Relaxed surfaces of LaGaTe2 (P21/m)

Miller indices refer to the conventional cell with roughly a = 6.3 Å, b = 4.6 Å, c = 8.9 Å, beta = 110.4°. A slab's termination, or an adsorbate's site, needn't be the most stable one. Unless it was free, the lattice is the bulk crystal's, which may come from another functional.

A (11-2) slab (8 Ga, 8 La and 16 Te atoms), relaxed in r2SCAN with the first 16 atoms held:
32
Lattice="7.7885 0 0 -0.014 10.0314 0 0 0 26.0501" pbc="T T F"
La 4.443 4.572 10.886
Te 7.039 2.521 11.138
Te 3.218 7.624 11.149
Ga 1.175 9.98 11.17
Te 3.239 1.585 11.846
Ga 1.302 4.157 11.814
Te 7.046 6.514 11.835
La 5.822 9.565 12.098
La 1.794 6.626 13.952
Ga 6.328 2.002 14.236
Te 4.39 4.574 14.204
Te 0.569 9.677 14.215
Te 0.59 3.639 14.912
Ga 6.441 6.211 14.88
Te 4.397 8.567 14.901
La 3.187 1.587 15.164
Te 5.905 5.551 8.046
Te 1.812 0.474 8.073
La 7.179 2.578 8.104
Ga 3.847 7.527 8.16
Te 5.835 9.582 8.723
Te 1.885 4.497 8.848
Ga 3.93 1.886 8.942
La 0.634 7.509 9.086
La 6.982 8.682 16.964
Ga 3.699 4.274 17.108
Te 5.745 1.663 17.202
Te 1.78 6.608 17.328
La 0.451 3.581 17.946
Ga 3.769 8.664 17.89
Te 1.724 0.609 18.004
Te 5.817 5.685 17.977

A (101) slab (6 Ga, 6 La and 12 Te atoms), relaxed in r2SCAN:
24
Lattice="4.5423 0 0 0 12.5704 0 0 0 28.8977" pbc="T T F"
Te 1.136 2.86 8.599
Ga 3.407 4.516 8.778
Te 3.407 8.46 9.446
La 1.136 6.362 10.115
La 3.407 1.396 10.737
Te 1.136 11.692 10.759
Te 3.407 4.532 11.781
Ga 3.407 9.786 11.761
Ga 1.136 2.641 12.674
Te 1.136 7.786 12.975
Te 3.407 0.736 13.886
La 1.136 10.884 13.964
La 3.407 6.422 14.934
Te 1.136 3.999 15.011
Te 3.407 9.521 15.922
Ga 3.407 2.095 16.223
Te 1.136 0.204 17.116
Ga 1.136 7.52 17.136
Te 3.407 5.614 18.139
La 1.136 3.34 18.16
La 3.407 10.944 18.783
Te 1.136 8.847 19.452
Ga 1.136 0.22 20.12
Te 3.407 1.876 20.298

A (011) slab (10 Ga, 10 La and 20 Te atoms), relaxed in r2SCAN with the first 16 atoms held:
40
Lattice="6.3268 0 0 -3.0829 9.4924 0 0 0 35.0901" pbc="T T F"
La -0.042 1.591 13.723
Te 3.163 2.543 14.242
Te -1.559 8.376 14.834
Ga 0.965 9.24 15.305
Ga -0.804 5.397 15.797
Te 1.72 6.261 16.268
Te 0.081 2.602 16.86
La 3.286 3.554 17.379
La 3.202 8.91 17.711
Te 3.163 0.37 18.23
Te -1.559 6.203 18.822
Ga 0.965 7.067 19.293
Ga -0.804 3.224 19.785
Te 1.72 4.088 20.256
Te 0.081 0.428 20.849
La 3.286 1.381 21.368
Ga 2.424 0.226 8.049
Te 4.968 1.209 8.273
Te 0.102 6.91 8.804
La 3.274 7.933 9.435
La -0.014 3.798 9.859
Te 3.2 4.73 10.168
Te 1.597 1.068 10.864
Ga 4.206 1.756 11.1
Ga -0.718 7.449 11.624
Te 1.743 8.432 12.236
Te 0.115 4.788 12.874
La 3.319 5.709 13.357
La 3.168 6.755 21.733
Te 0.046 7.676 22.216
Te 4.745 4.032 22.854
Ga 0.879 5.015 23.467
Ga 5.365 1.216 23.99
Te 1.647 1.904 24.226
Te 3.288 7.734 24.922
La 0.175 8.666 25.231
La 3.213 4.531 25.655
Te 0.059 5.554 26.286
Te 4.602 1.763 26.817
Ga 0.82 2.746 27.042
